Relaxed structures from a DFT study of these cases:
- an O vacancy with added N near the interface of amorphous SiO2 on amorphous InGaZnO4
- an O vacancy near the interface of amorphous SiO2 on amorphous InGaZnO4

They can include metastable forms and reference structures, such as a clean host or a free molecule. Learned potentials proposed many of the starting structures, and made any amorphous part.

A periodic cell (Ga20In20NO149Si35Zn20, charge +2, net moment 1 μB), relaxed in r2SCAN:
245
Lattice="11 0 0 0 11 0 0 0 26.3236" pbc="T T T"
O 6.888 4.552 0.014
Si 9.332 10.103 0.102
O 4.728 10.285 0.135
O 7.638 9.978 0.174
O 6.728 1.903 0.427
O 9.771 0.566 0.497
O 1.564 7.478 0.518
Zn 8.842 2.166 0.605
O 4.649 3.762 0.593
Zn 0.46 5.8 0.561
Ga 6.29 0.162 0.724
O 2.158 2.511 0.739
O 2.065 10.41 0.825
In 5.413 5.814 0.918
O 9.555 6.032 1.001
O 6.637 7.499 1.166
O 10.019 9.049 1.165
In 8.635 7.594 1.88
Ga 0.938 8.763 1.859
Zn 3.028 3.888 1.957
In 1.898 1.019 2.195
O 9.08 3.244 2.193
O 1.093 4.756 2.188
O 6.077 10.822 2.501
Zn 4.633 9.41 2.64
O 4.321 5.439 2.685
O 2.742 8.48 2.82
Ga 10.723 3.641 2.857
O 0.005 7.518 3.085
O 6.033 2.879 3.187
O 0.745 10.27 3.163
O 3.521 10.96 3.325
O 0.5 2.062 3.372
Zn 7.884 2.51 3.469
O 3.18 2.573 3.455
Zn 3.701 7.026 3.733
O 8.187 8.57 3.673
Ga 5.573 4.55 3.78
Zn 0.858 5.946 3.847
Zn 7.438 10.317 3.834
O 7.033 5.669 3.919
In 5.043 1.242 3.996
Ga 2.277 9.841 4.129
O 8.584 0.858 4.243
O 5.155 8.278 4.247
O 10.396 4.572 4.495
In 10.671 0.625 4.652
Zn 6.859 7.451 4.848
In 9.998 8.202 4.777
O 2.44 6.184 4.952
Ga 2.563 2.243 5.166
In 8.431 4.97 5.348
O 6.216 10.945 5.278
O 1.758 0.599 5.429
O 4.793 4.617 5.455
O 7.328 3.18 5.601
O 2.646 9.053 5.714
O 10.471 9.891 5.79
O 4.264 1.917 5.936
O 8.632 6.981 5.865
Zn 5.072 9.38 5.935
O 0.23 7.058 6.132
In 7.922 1.222 6.337
O 10.135 1.894 6.314
O 1.885 3.593 6.296
Zn 10.891 3.699 6.28
Ga 3.178 5 6.274
Ga 1.95 7.541 6.489
Ga 5.669 3.522 6.714
O 6.214 7.98 6.911
O 9.466 4.789 7.289
In 2.028 10.525 7.257
O 3.164 6.457 7.429
Ga 10.001 6.659 7.486
O 6.161 1.857 7.607
O 4.263 10.174 7.552
O 8.088 10.56 7.627
Ga 4.529 0.996 7.668
O 6.56 4.92 7.699
Zn 9.988 9.882 7.661
O 4.025 3.961 7.917
Ga 7.5 8.809 7.936
Zn 5.351 6.599 8.076
O 1.604 8.662 8.208
O 2.779 1.296 8.299
Zn 10.419 1.721 8.308
O 9.221 8.149 8.299
O 0.325 0.03 8.447
O 8.546 2.236 8.43
Ga 2.442 3.094 8.484
Ga 7.999 4.043 8.551
O 0.608 3.279 8.825
O 0.366 6.185 8.774
Ga 6.909 1.42 9.345
In 2.253 7.019 9.409
O 4.374 7.61 9.495
O 5.1 0.694 9.673
Ga 10.777 4.718 9.674
O 6.848 9.02 9.665
In 4.785 9.597 9.708
Zn 4.975 4.128 9.827
O 8.925 4.946 9.914
O 6.731 3.221 9.951
Zn 0.938 9.662 9.969
O 3.259 3.117 10.278
O 6.04 5.779 10.518
O 3.231 5.716 10.715
O 2.876 10.133 10.712
O 10.338 10.387 10.793
O 7.673 0.667 10.859
In 3.19 1.152 10.877
In 8.376 9.684 10.924
Ga 7.74 5.675 11.181
O 1.378 8.071 11.16
Ga 4.673 6.717 11.329
O 9.771 2.539 11.383
O 0.487 4.989 11.372
N 8.589 7.42 11.383
Zn 2.33 4.235 11.548
Ga 10.617 0.944 11.771
In 7.752 2.576 11.822
O 1.318 1.641 11.9
O 4.779 8.472 12.059
O 5.721 2.497 12.411
In 0.44 6.83 12.53
Zn 10.448 3.887 12.614
O 7.679 4.562 12.627
In 2.753 9.042 12.708
O 7.611 9.407 12.9
O 3.602 1.035 13.002
O 4.6 5.665 13.112
O 9.91 0.064 13.321
Si 5.084 1.448 13.522
O 2.428 4.186 13.488
O 2.299 6.904 13.5
O 10.379 8.389 13.534
O 5.946 0.08 13.638
O 10.159 5.587 13.644
Ga 5.758 9.127 13.56
O 1.345 10.172 13.738
Zn 7.912 0.166 13.815
Zn 8.535 7.954 13.825
In 1.898 2.04 13.936
In 5.989 4.196 13.9
O 8.204 2.071 14.017
Si 3.172 5.593 13.953
O 10.845 2.698 14.093
Si 10.804 9.89 14.055
O 6.637 7.702 14.479
O 4.08 9.208 14.515
O 5.06 2.494 14.746
Si 9.472 2.528 14.956
Si 9.757 5.444 15.221
O 9.092 4.008 15.514
O 3.472 5.604 15.532
O 8.655 6.641 15.492
O 6.404 5.209 15.567
O 10.252 9.952 15.596
Si 6.984 6.663 15.703
O 2.217 1.989 15.897
O 0.063 5.65 16.119
Si 4.05 9.659 16.098
O 9.764 1.5 16.158
O 5.37 10.577 16.271
O 7.877 10.765 16.432
O 2.733 10.481 16.514
Si 9.492 10.969 16.611
Si 2.486 0.987 17.114
O 4.428 3.704 17.08
Si 3.592 5.066 17.063
O 6.632 7.315 17.121
O 4.233 8.415 17.093
Si 6.499 0.158 17.253
O 6.31 1.758 17.403
O 2.082 4.869 17.629
Si 0.582 5.469 17.643
Si 5.23 7.459 17.935
O 3.786 1.387 18.012
Si 4.969 2.494 17.981
O 4.415 6.075 18.03
O 1.23 0.991 18.12
O 9.949 10.723 18.122
O 0.585 6.963 18.268
O 10.569 4.515 18.473
O 6.461 10.487 18.721
Si 10.92 0.703 18.998
O 10.049 2.041 19.264
O 5.356 3.057 19.45
O 5.709 8.057 19.364
O 2.597 8.078 19.611
Si 1.147 7.358 19.722
Si 10.327 3.549 19.757
Si 5.846 9.592 19.922
O 4.316 9.957 20.328
O 0.331 0.011 20.382
O 3.12 4.007 20.416
O 0.149 8.382 20.477
O 1.313 6.001 20.573
O 0.653 3.482 20.667
Si 4.696 3.844 20.686
O 9.108 4.094 20.696
O 5.268 5.353 20.876
Si 3.317 8.809 20.876
Si 1.767 4.548 21.089
Si 0.597 9.716 21.299
O 6.702 9.777 21.268
O 2.156 9.553 21.718
O 4.048 7.653 21.761
O 4.934 3.016 22.052
Si 5.017 6.4 22.085
Si 8.815 3.96 22.284
O 6.48 6.962 22.442
O 7.521 3.041 22.544
O 1.931 4.68 22.687
O 10.781 9.866 22.662
Si 6.718 10.37 22.797
O 6.043 0.838 22.881
O 8.898 8.05 22.871
Si 6.091 2.434 23.011
O 10.152 3.409 23.009
O 8.548 5.409 23.031
O 8.293 10.611 23.13
Si 7.859 6.882 23.234
O 4.378 5.554 23.343
Si 9.423 9.501 23.407
Si 2.926 5.041 23.893
O 6.036 9.38 23.857
O 5.769 2.888 24.539
Si 10.569 3.424 24.577
O 2.357 6.329 24.721
O 0.737 2.338 24.832
O 2.973 3.686 24.803
O 7.584 6.923 24.848
O 9.735 9.478 24.988
O 2.836 9.078 25.084
O 2.99 0.909 25.162
O 10.902 4.917 25.175
O 9.133 3.16 25.333
Si 2.246 2.361 25.438
In 8.713 5.263 25.631
In 6.188 8.449 25.634
Si 2.757 7.56 25.697
Si 3.139 10.458 25.918
Si 5.951 3.217 26.107
O 4.313 7.272 26.175

A periodic cell (Ga20In20NO149Si35Zn20, charge +3), relaxed in r2SCAN:
245
Lattice="11 0 0 0 11 0 0 0 26.3236" pbc="T T T"
O 6.867 4.558 0.036
Si 9.309 10.13 0.081
O 7.612 9.992 0.155
O 4.619 10.299 0.326
O 6.689 1.921 0.406
O 9.734 0.585 0.508
Zn 0.478 5.81 0.535
O 1.55 7.496 0.523
Zn 8.805 2.185 0.647
O 4.615 3.797 0.611
Ga 6.276 0.183 0.712
O 2.091 2.553 0.743
O 1.936 10.43 0.804
In 5.42 5.83 0.932
O 9.588 6.005 1.054
O 10 9.068 1.138
O 6.723 7.46 1.187
Ga 0.887 8.852 1.818
Zn 3.01 3.936 1.942
In 8.72 7.585 1.957
In 1.81 1.084 2.176
O 9.089 3.245 2.232
O 1.095 4.831 2.222
Zn 4.508 9.551 2.424
O 6.097 10.916 2.5
O 4.341 5.513 2.706
O 2.578 8.561 2.806
Ga 10.685 3.762 2.903
O 10.886 7.594 3.108
O 0.686 10.409 3.138
O 3.465 0.048 3.246
O 6.071 2.979 3.195
O 3.241 2.665 3.434
O 0.563 2.235 3.482
Zn 7.912 2.607 3.576
Zn 3.609 7.117 3.617
Ga 5.574 4.618 3.804
Zn 0.825 6.048 3.833
O 8.155 8.569 3.764
Zn 7.41 10.364 3.835
In 5.036 1.314 3.908
O 7.054 5.747 4.038
O 5.032 8.427 4.021
Ga 2.225 9.947 4.111
O 8.586 0.874 4.269
O 10.284 4.748 4.519
In 10.673 0.715 4.638
Zn 6.631 7.54 4.632
O 2.428 6.275 4.934
In 9.969 8.242 4.861
Ga 2.558 2.335 5.106
O 6.154 0.018 5.26
O 1.819 0.669 5.396
O 4.82 4.724 5.486
O 7.365 3.228 5.612
In 8.313 5.149 5.604
O 2.705 9.125 5.672
O 10.701 9.917 5.723
Zn 4.986 9.449 5.781
O 4.306 2.042 5.891
Zn 10.888 3.779 6.17
Ga 3.167 5.062 6.229
O 0.262 7.117 6.193
In 7.949 1.254 6.343
O 10.153 1.978 6.292
O 1.895 3.665 6.266
O 8.635 7.225 6.264
Ga 2.003 7.619 6.466
Ga 5.684 3.555 6.697
O 6.095 7.953 6.664
In 2.08 10.598 7.212
O 9.543 4.846 7.364
O 3.195 6.499 7.416
O 8.21 10.42 7.395
Ga 4.588 1.038 7.51
Ga 7.645 8.593 7.514
Zn 10.142 9.967 7.537
O 4.307 10.222 7.489
O 6.207 1.881 7.626
O 6.688 4.954 7.621
Ga 10.133 6.738 7.623
O 4.088 4.015 7.944
Zn 5.271 6.68 7.97
Zn 10.517 1.805 8.25
O 1.704 8.703 8.198
O 2.906 1.33 8.283
O 0.42 0.109 8.387
O 8.586 2.192 8.477
Ga 2.534 3.105 8.533
O 9.411 8.306 8.459
Ga 8.062 4.038 8.561
O 0.708 3.3 8.89
O 0.419 6.207 8.892
O 6.918 8.904 9.283
Ga 6.929 1.444 9.405
In 2.298 7.059 9.435
O 4.403 7.628 9.539
In 4.898 9.591 9.504
O 5.238 0.638 9.712
Ga 10.824 4.7 9.735
Zn 5.003 4.19 9.809
O 6.78 3.262 9.926
Zn 1.149 9.736 9.922
O 8.955 4.985 9.965
In 8.704 9.667 10.078
O 3.368 3.094 10.321
O 6.03 5.797 10.509
O 3.25 5.708 10.709
O 3.019 10.117 10.704
O 10.525 10.386 10.728
O 7.865 0.517 10.854
In 3.434 1.128 10.925
Ga 7.73 5.778 11.153
O 1.422 8.087 11.222
O 9.89 2.587 11.326
O 0.55 4.989 11.42
Ga 4.673 6.681 11.395
N 8.178 7.785 11.373
Ga 10.732 0.972 11.644
Zn 2.402 4.209 11.564
In 7.864 2.772 11.723
O 1.457 1.581 11.906
O 5.882 2.185 12.24
O 7.551 8.234 12.318
O 4.795 8.354 12.279
O 7.618 4.665 12.611
In 0.464 6.815 12.572
Zn 10.639 3.846 12.679
In 2.762 9.059 12.686
Zn 7.96 0.239 12.915
O 9.885 0.044 13.147
O 3.774 0.847 13.06
O 4.586 5.541 13.122
O 10.277 8.393 13.444
Si 5.306 1.275 13.473
O 2.426 4.106 13.507
O 2.312 6.844 13.528
O 6.178 10.8 13.511
O 10.169 5.556 13.679
O 8.241 2.035 13.783
Ga 5.598 9.022 13.844
O 1.307 10.173 13.756
In 1.996 1.917 13.931
In 6.005 4.071 13.912
Si 10.75 9.895 13.91
Si 3.163 5.518 13.98
O 10.882 2.582 14.09
O 5.35 2.286 14.714
O 3.951 9.181 14.669
Si 9.434 2.43 14.826
O 6.899 8.063 14.791
Zn 8.868 8.279 14.775
Si 9.745 5.324 15.233
O 9.011 3.902 15.406
O 6.302 5.382 15.396
O 9.983 9.846 15.434
O 3.434 5.564 15.562
O 8.679 6.539 15.68
Si 6.996 6.706 15.803
O 2.325 1.958 15.867
O 9.628 1.393 16.037
O 0.049 5.461 16.14
Si 3.981 9.661 16.253
O 5.311 10.589 16.305
Si 9.388 10.913 16.597
O 2.665 10.467 16.684
O 7.816 10.609 16.683
O 4.494 3.688 17.035
Si 3.583 5.008 17.082
Si 2.499 1.037 17.156
O 4.242 8.407 17.21
O 6.613 7.218 17.262
Si 6.42 0.117 17.363
O 6.329 1.725 17.486
O 2.084 4.751 17.651
Si 0.571 5.321 17.672
Si 4.992 2.505 18.005
O 10.123 10.653 17.983
O 1.22 1.193 18.113
O 3.799 1.412 18.056
O 4.36 6.029 18.075
Si 5.193 7.401 18.051
O 0.533 6.832 18.263
O 10.569 4.355 18.491
O 6.257 10.461 18.823
Si 10.965 0.669 18.953
O 9.991 1.91 19.315
O 5.337 3.114 19.459
O 5.643 8.001 19.483
Si 1.025 7.255 19.742
O 2.495 7.943 19.677
Si 10.308 3.421 19.797
Si 5.694 9.55 20.029
O 0.445 10.899 20.264
O 3.084 4.061 20.43
O 0.019 8.31 20.445
O 4.15 9.867 20.401
O 1.123 5.903 20.608
O 0.641 3.361 20.709
Si 4.657 3.865 20.707
O 9.08 3.998 20.696
O 5.274 5.351 20.926
Si 3.187 8.691 20.951
Si 1.701 4.492 21.125
Si 0.501 9.641 21.261
O 6.543 9.764 21.372
O 3.961 7.575 21.837
O 2.006 9.38 21.804
O 4.868 3.004 22.053
Si 4.99 6.372 22.148
Si 8.764 3.924 22.282
O 6.421 6.995 22.524
O 10.607 9.953 22.541
O 7.461 3.019 22.559
O 1.901 4.668 22.715
O 8.849 8.06 22.871
Si 6.58 10.374 22.891
O 5.928 0.848 22.956
Si 6.019 2.446 23.033
O 10.097 3.389 23.027
O 8.509 5.402 22.955
Si 7.846 6.86 23.229
O 8.155 10.599 23.213
O 4.372 5.5 23.393
Si 9.335 9.526 23.396
Si 2.902 5.024 23.92
O 5.885 9.42 23.981
O 5.705 2.941 24.548
Si 10.532 3.416 24.588
O 0.698 2.321 24.83
O 2.938 3.672 24.825
O 2.367 6.323 24.755
O 7.62 6.893 24.855
O 9.73 9.518 24.963
O 2.832 9.085 25.108
O 2.97 0.914 25.202
O 10.887 4.911 25.174
Si 2.2 2.359 25.447
O 9.105 3.169 25.365
In 8.712 5.258 25.697
Si 2.759 7.566 25.72
In 6.253 8.396 25.665
Si 3.075 10.461 25.955
Si 5.91 3.242 26.114
O 4.316 7.303 26.228

A periodic cell (Ga20In20NO149Si35Zn20, charge +4, net moment 1 μB), relaxed in r2SCAN:
245
Lattice="11 0 0 0 11 0 0 0 26.3236" pbc="T T T"
Si 9.376 10.118 0.076
O 7.679 10.029 0.185
O 4.704 10.311 0.253
Zn 8.928 2.138 0.422
O 9.872 0.562 0.48
O 6.787 1.951 0.462
Zn 0.528 5.857 0.461
O 1.623 7.518 0.504
O 4.703 3.779 0.614
Ga 6.322 0.201 0.703
O 2.116 2.537 0.683
O 2.024 10.407 0.768
In 5.486 5.848 0.928
O 9.636 6.036 1.004
O 10.07 9.059 1.12
O 6.732 7.514 1.169
Ga 0.96 8.832 1.803
Zn 3.063 3.932 1.852
In 8.728 7.615 1.882
O 9.225 3.263 1.992
In 1.841 1.046 2.102
O 1.193 4.84 2.117
Zn 4.568 9.542 2.483
O 6.101 10.96 2.496
Ga 10.808 3.732 2.733
O 4.371 5.522 2.688
O 2.688 8.567 2.817
Zn 7.984 2.476 3.127
O 10.998 7.579 3.059
O 0.708 10.37 3.111
O 3.486 0.057 3.234
O 3.287 2.678 3.346
O 0.603 2.201 3.405
O 6.216 3.001 3.439
Zn 0.948 6.041 3.742
Zn 3.722 7.137 3.668
O 8.241 8.675 3.655
Ga 5.58 4.666 3.825
Zn 7.42 10.398 3.828
In 5.033 1.343 3.891
O 7.051 5.803 3.865
O 5.158 8.434 4.111
Ga 2.249 9.965 4.102
O 8.566 0.976 4.202
O 10.419 4.677 4.352
In 10.647 0.739 4.604
Zn 6.848 7.595 4.734
In 10.056 8.305 4.755
O 2.467 6.308 4.94
Ga 2.507 2.332 4.981
In 8.532 5.166 5.159
O 6.197 0.095 5.271
O 1.756 0.672 5.329
O 4.817 4.774 5.504
O 2.7 9.175 5.692
O 10.682 9.972 5.744
O 4.222 2.023 5.79
Zn 5.03 9.467 5.822
O 8.672 7.147 5.898
O 7.428 3.536 6.098
O 1.821 3.668 6.106
Zn 10.879 3.718 6.125
Ga 3.115 5.048 6.232
O 0.295 7.217 6.169
In 7.831 1.348 6.305
O 10.057 1.963 6.294
Ga 2.037 7.646 6.474
O 6.179 8.011 6.742
Ga 5.575 3.688 6.825
O 9.578 4.945 7.112
In 1.857 10.583 7.168
Ga 4.444 1.022 7.373
O 3.221 6.53 7.426
O 8.123 10.548 7.407
Ga 10.095 6.786 7.504
Zn 9.986 9.969 7.516
O 4.375 10.204 7.528
O 5.983 1.972 7.664
Ga 7.502 8.805 7.723
O 3.809 3.973 7.814
Zn 5.271 6.738 7.948
Ga 8.101 4.135 7.993
O 6.37 5.042 7.993
O 2.745 1.253 8.096
Zn 10.279 1.764 8.299
O 9.25 8.273 8.35
O 1.752 8.726 8.256
O 8.371 2.32 8.445
Ga 2.308 2.976 8.446
O 0.233 0.07 8.468
O 0.508 3.282 8.786
O 0.397 6.21 8.809
Ga 6.693 1.681 9.423
In 2.346 6.981 9.429
O 6.886 9.088 9.465
O 4.508 7.608 9.62
In 4.816 9.66 9.595
Zn 4.603 4.2 9.664
Ga 10.733 4.739 9.661
O 8.864 4.833 9.668
O 5.046 0.715 9.842
Zn 1.067 9.665 9.958
O 6.304 3.396 10.117
O 3.115 3.012 10.175
In 8.615 9.895 10.238
O 7.667 0.67 10.639
O 3.477 5.558 10.643
Ga 7.396 4.694 10.76
O 2.881 10.132 10.912
O 10.525 10.388 10.95
In 3.406 1.164 11.114
O 1.387 7.921 11.114
O 6.673 6.283 11.298
O 0.374 4.957 11.415
Ga 4.856 6.652 11.406
O 9.792 2.335 11.542
Zn 2.195 4.072 11.523
Ga 10.968 0.966 11.791
O 1.529 1.92 11.897
In 7.87 1.965 12.218
O 4.717 8.311 12.313
N 8.684 8.941 12.319
O 5.793 2.216 12.429
O 9.168 7.752 12.404
O 7.829 4.149 12.531
Zn 10.249 3.885 12.644
In 0.36 6.82 12.605
In 2.636 8.823 12.689
Zn 7.921 6.241 12.901
O 4.613 5.399 13.064
O 3.641 0.976 13.283
O 2.341 6.708 13.39
O 9.123 9.782 13.39
O 2.412 4.068 13.481
O 0.325 0.303 13.561
O 6.045 10.87 13.62
Si 5.185 1.319 13.661
O 9.91 5.658 13.694
O 0.646 8.709 13.703
Ga 5.459 9.076 13.806
In 6.02 4.053 13.923
Si 3.196 5.43 13.913
In 1.796 2.06 14.053
Si 10.698 9.932 14.105
O 8.403 1.596 14.237
O 10.785 2.893 14.235
O 6.801 5.925 14.474
Zn 7.709 10.688 14.619
O 6.961 8.498 14.702
O 3.833 9.265 14.673
O 5.438 2.332 14.892
Si 9.471 2.523 15.103
Si 9.64 5.45 15.326
O 8.843 4.009 15.475
O 3.566 5.529 15.486
Si 7.204 7.087 15.544
O 10.192 10.084 15.635
O 8.778 6.75 15.811
O 2.254 2.115 15.98
O 0.046 5.444 16.083
Si 3.957 9.755 16.253
O 5.356 10.623 16.328
O 9.82 1.614 16.394
O 7.905 10.812 16.599
O 2.671 10.608 16.661
Si 9.55 0.065 16.771
O 6.406 7.104 16.912
Si 3.592 5.032 17.045
O 4.596 3.775 17.059
Si 2.474 1.147 17.222
O 4.191 8.505 17.21
Si 6.462 0.189 17.381
O 6.357 1.78 17.519
O 2.089 4.743 17.557
Si 0.59 5.356 17.614
Si 5.167 7.427 17.918
Si 5.023 2.569 18.038
O 4.276 6.103 18.047
O 3.809 1.503 18.079
O 1.225 1.183 18.227
O 0.616 6.863 18.212
O 10.054 10.713 18.229
O 10.577 4.422 18.454
O 6.454 10.468 18.798
Si 10.967 0.753 19.121
O 5.809 7.994 19.294
O 9.995 2.01 19.405
O 5.395 3.133 19.494
O 2.592 7.992 19.601
Si 1.117 7.32 19.682
Si 10.33 3.54 19.796
Si 5.849 9.502 19.952
O 4.306 9.849 20.286
O 3.148 4.115 20.429
O 0.143 8.41 20.38
O 0.45 0.035 20.453
O 1.216 5.996 20.592
O 0.689 3.469 20.662
Si 4.713 3.89 20.733
O 9.112 4.157 20.68
O 5.362 5.361 20.927
Si 3.305 8.722 20.868
Si 1.762 4.572 21.104
Si 0.624 9.678 21.294
O 6.669 9.689 21.313
O 2.164 9.45 21.735
O 4.061 7.6 21.758
O 4.907 3.028 22.083
Si 5.059 6.392 22.131
Si 8.809 3.983 22.26
O 7.517 3.058 22.513
O 6.481 7.013 22.526
O 10.801 9.834 22.647
O 1.943 4.705 22.701
O 6.057 0.845 22.821
O 8.918 8.051 22.837
Si 6.722 10.373 22.805
O 10.177 3.438 22.93
Si 6.099 2.437 22.997
O 8.546 5.413 23.034
O 8.306 10.611 23.092
Si 7.895 6.891 23.245
O 4.416 5.537 23.373
Si 9.432 9.5 23.377
Si 2.956 5.039 23.901
O 6.037 9.464 23.936
O 5.807 2.851 24.548
Si 10.603 3.451 24.491
O 0.756 2.345 24.746
O 3.011 3.677 24.794
O 2.41 6.321 24.754
O 7.673 6.952 24.867
O 9.729 9.483 24.96
O 10.939 4.927 25.128
O 2.911 9.084 25.062
O 3.015 0.911 25.15
O 9.146 3.192 25.215
Si 2.249 2.359 25.386
In 8.77 5.274 25.639
In 6.281 8.444 25.641
Si 2.826 7.574 25.694
Si 3.15 10.462 25.905
Si 5.992 3.243 26.096
O 4.38 7.3 26.191
O 6.921 4.582 26.309

A periodic cell (Ga20In20NO149Si35Zn20, charge +3, net moment 2 μB), relaxed in r2SCAN:
245
Lattice="11 0 0 0 11 0 0 0 26.3236" pbc="T T T"
Si 9.311 10.17 0.084
O 7.617 10.054 0.164
O 4.632 10.348 0.282
O 6.713 1.979 0.4
O 9.763 0.631 0.459
Zn 0.502 5.87 0.488
O 1.562 7.556 0.486
Zn 8.823 2.222 0.6
O 4.637 3.847 0.58
Ga 6.273 0.244 0.69
O 2.114 2.603 0.708
O 1.942 10.484 0.765
In 5.437 5.879 0.913
O 9.615 6.065 1.022
O 6.749 7.499 1.166
O 10 9.124 1.152
Ga 0.88 8.905 1.794
Zn 3.014 3.99 1.91
In 8.735 7.622 1.963
In 1.792 1.137 2.139
O 9.066 3.342 2.154
O 1.102 4.89 2.176
Zn 4.492 9.612 2.385
O 6.074 10.986 2.471
O 4.32 5.572 2.671
Ga 10.679 3.82 2.818
O 2.555 8.613 2.775
O 10.864 7.648 3.109
O 0.663 10.456 3.105
O 3.443 0.1 3.201
O 6.046 3.054 3.184
O 0.505 2.275 3.393
O 3.206 2.717 3.4
Zn 7.891 2.668 3.48
Zn 3.589 7.177 3.6
O 8.156 8.647 3.746
Ga 5.55 4.697 3.786
Zn 0.829 6.106 3.79
Zn 7.387 10.43 3.806
In 5.001 1.379 3.87
O 7.031 5.842 3.945
O 5.009 8.496 3.972
Ga 2.204 10.007 4.078
O 8.572 0.96 4.196
O 10.292 4.8 4.445
In 10.657 0.774 4.603
Zn 6.611 7.623 4.603
O 2.405 6.339 4.916
In 9.973 8.352 4.858
Ga 2.556 2.399 5.093
O 6.122 0.096 5.201
O 1.798 0.737 5.332
In 8.379 5.256 5.425
O 4.795 4.828 5.47
O 7.373 3.372 5.584
O 2.657 9.174 5.635
Zn 4.942 9.525 5.732
O 10.768 9.994 5.748
O 4.294 2.133 5.852
Zn 10.869 3.822 6.115
O 1.847 3.74 6.201
Ga 3.129 5.122 6.227
O 0.227 7.179 6.199
O 8.609 7.302 6.209
In 7.904 1.344 6.253
O 10.141 2.029 6.261
Ga 1.969 7.68 6.45
Ga 5.658 3.633 6.642
O 6.038 7.992 6.594
O 8.194 10.45 7.123
In 1.963 10.652 7.16
O 9.518 4.954 7.257
O 3.139 6.557 7.414
Ga 7.577 8.691 7.428
O 4.223 10.297 7.4
Ga 4.514 1.119 7.518
O 6.164 1.983 7.537
Zn 10.053 10.049 7.538
Ga 10.081 6.844 7.621
O 6.578 4.988 7.691
O 3.974 4.053 7.918
Zn 5.26 6.742 7.961
O 2.767 1.403 8.124
Zn 10.447 1.851 8.245
O 1.66 8.771 8.193
Ga 8.117 4.136 8.345
O 0.327 0.148 8.442
O 8.518 2.31 8.359
Ga 2.429 3.135 8.522
O 9.31 8.387 8.457
O 0.611 3.376 8.865
O 0.325 6.313 8.948
O 6.814 9.062 9.121
Ga 6.868 1.586 9.282
In 2.262 7.136 9.428
In 4.814 9.658 9.386
O 5.106 0.772 9.494
O 4.374 7.652 9.532
Zn 4.886 4.205 9.716
Ga 10.765 4.774 9.739
O 8.895 4.909 9.89
Zn 1.062 9.813 9.931
O 6.697 3.296 10.088
In 8.546 9.674 10.14
O 3.258 3.098 10.307
O 7.719 0.535 10.548
O 5.901 5.751 10.513
O 3.005 10.212 10.631
O 3.097 5.745 10.758
O 10.412 10.296 10.844
In 3.528 1.178 10.99
Ga 7.409 4.916 11.023
O 1.465 8.157 11.251
Ga 4.579 6.672 11.385
O 9.685 2.356 11.531
O 0.413 4.91 11.476
Zn 2.293 4.178 11.586
N 7.811 8.106 11.61
O 8.26 6.944 11.811
Ga 10.636 0.812 11.864
O 1.384 1.483 11.978
In 7.674 2.101 11.978
O 5.584 1.715 12.122
O 4.682 8.324 12.262
In 0.563 6.771 12.535
Zn 10.31 3.808 12.662
O 7.522 4.147 12.669
In 2.747 9.293 12.655
O 4.616 5.44 13.146
O 3.631 0.472 13.186
O 9.674 10.841 13.383
Si 5.16 0.977 13.509
O 2.482 3.96 13.514
O 10.383 8.257 13.526
O 2.304 6.686 13.572
O 10.043 5.547 13.729
O 6.153 10.605 13.674
Zn 8.762 7.327 13.767
Ga 5.541 8.8 13.822
O 1.207 10.184 13.778
In 1.873 1.832 13.986
Si 3.178 5.394 13.984
O 10.806 2.587 14.112
In 5.933 3.969 14.077
Si 10.694 9.757 14.093
O 8.159 1.935 14.176
Zn 7.915 0.028 14.361
O 6.931 7.755 14.47
O 5.282 2.105 14.642
O 3.962 9.007 14.745
Si 9.481 2.413 15.032
Si 9.802 5.304 15.344
O 6.424 5.256 15.52
O 9.113 3.88 15.629
O 3.519 5.459 15.556
O 8.732 6.516 15.709
O 10.213 9.786 15.666
Si 7.072 6.658 15.758
O 2.242 1.929 15.923
O 0.175 5.486 16.129
O 9.819 1.356 16.201
Si 3.989 9.572 16.287
O 5.35 10.474 16.34
O 7.883 10.693 16.449
O 2.689 10.431 16.64
Si 9.531 10.843 16.693
O 4.513 3.599 17.024
Si 3.666 4.963 17.087
O 6.596 7.389 17.087
Si 2.466 0.967 17.176
Si 6.486 0.057 17.321
O 4.186 8.388 17.341
O 6.319 1.65 17.482
O 2.173 4.796 17.699
Si 0.664 5.379 17.677
Si 4.981 2.427 18.022
O 4.53 5.96 18.033
Si 5.257 7.391 18.026
O 3.771 1.355 18.074
O 1.191 1.003 18.152
O 0.613 6.894 18.25
O 9.953 10.641 18.209
O 10.631 4.431 18.48
O 6.521 10.351 18.757
Si 10.91 0.678 19.057
O 10.015 1.998 19.306
O 5.343 3.061 19.459
O 5.8 7.935 19.453
O 2.596 7.972 19.642
Si 1.118 7.312 19.726
Si 10.346 3.503 19.785
Si 5.876 9.492 19.978
O 4.328 9.858 20.284
O 0.355 0.01 20.434
O 3.122 4.069 20.425
O 0.146 8.385 20.447
O 1.2 5.955 20.585
O 0.675 3.42 20.697
Si 4.691 3.853 20.702
O 9.119 4.09 20.678
O 5.319 5.337 20.904
Si 3.316 8.744 20.88
Si 1.748 4.537 21.113
Si 0.612 9.689 21.314
O 6.685 9.753 21.33
O 2.172 9.514 21.712
O 4.048 7.614 21.786
O 4.896 2.997 22.05
Si 5.046 6.385 22.108
Si 8.804 3.977 22.264
O 7.493 3.08 22.521
O 6.482 7 22.472
O 1.935 4.72 22.7
O 10.815 9.84 22.685
O 8.902 8.081 22.843
Si 6.73 10.399 22.837
O 6.054 0.863 22.898
Si 6.076 2.462 23.01
O 10.134 3.42 22.992
O 8.562 5.438 22.974
O 8.316 10.642 23.113
Si 7.888 6.897 23.216
O 4.41 5.54 23.361
Si 9.43 9.518 23.402
Si 2.942 5.072 23.9
O 6.048 9.449 23.935
O 5.745 2.94 24.525
Si 10.56 3.462 24.556
O 2.408 6.37 24.734
O 0.728 2.37 24.796
O 2.977 3.717 24.797
O 7.645 6.941 24.835
O 9.703 9.498 24.989
O 10.914 4.957 25.141
O 2.853 9.136 25.071
O 2.992 0.963 25.163
O 9.13 3.216 25.326
Si 2.227 2.408 25.414
In 8.736 5.302 25.675
Si 2.784 7.622 25.696
In 6.294 8.446 25.653
Si 3.084 10.513 25.922
Si 5.932 3.29 26.086
O 4.342 7.365 26.209
O 6.879 4.614 26.31
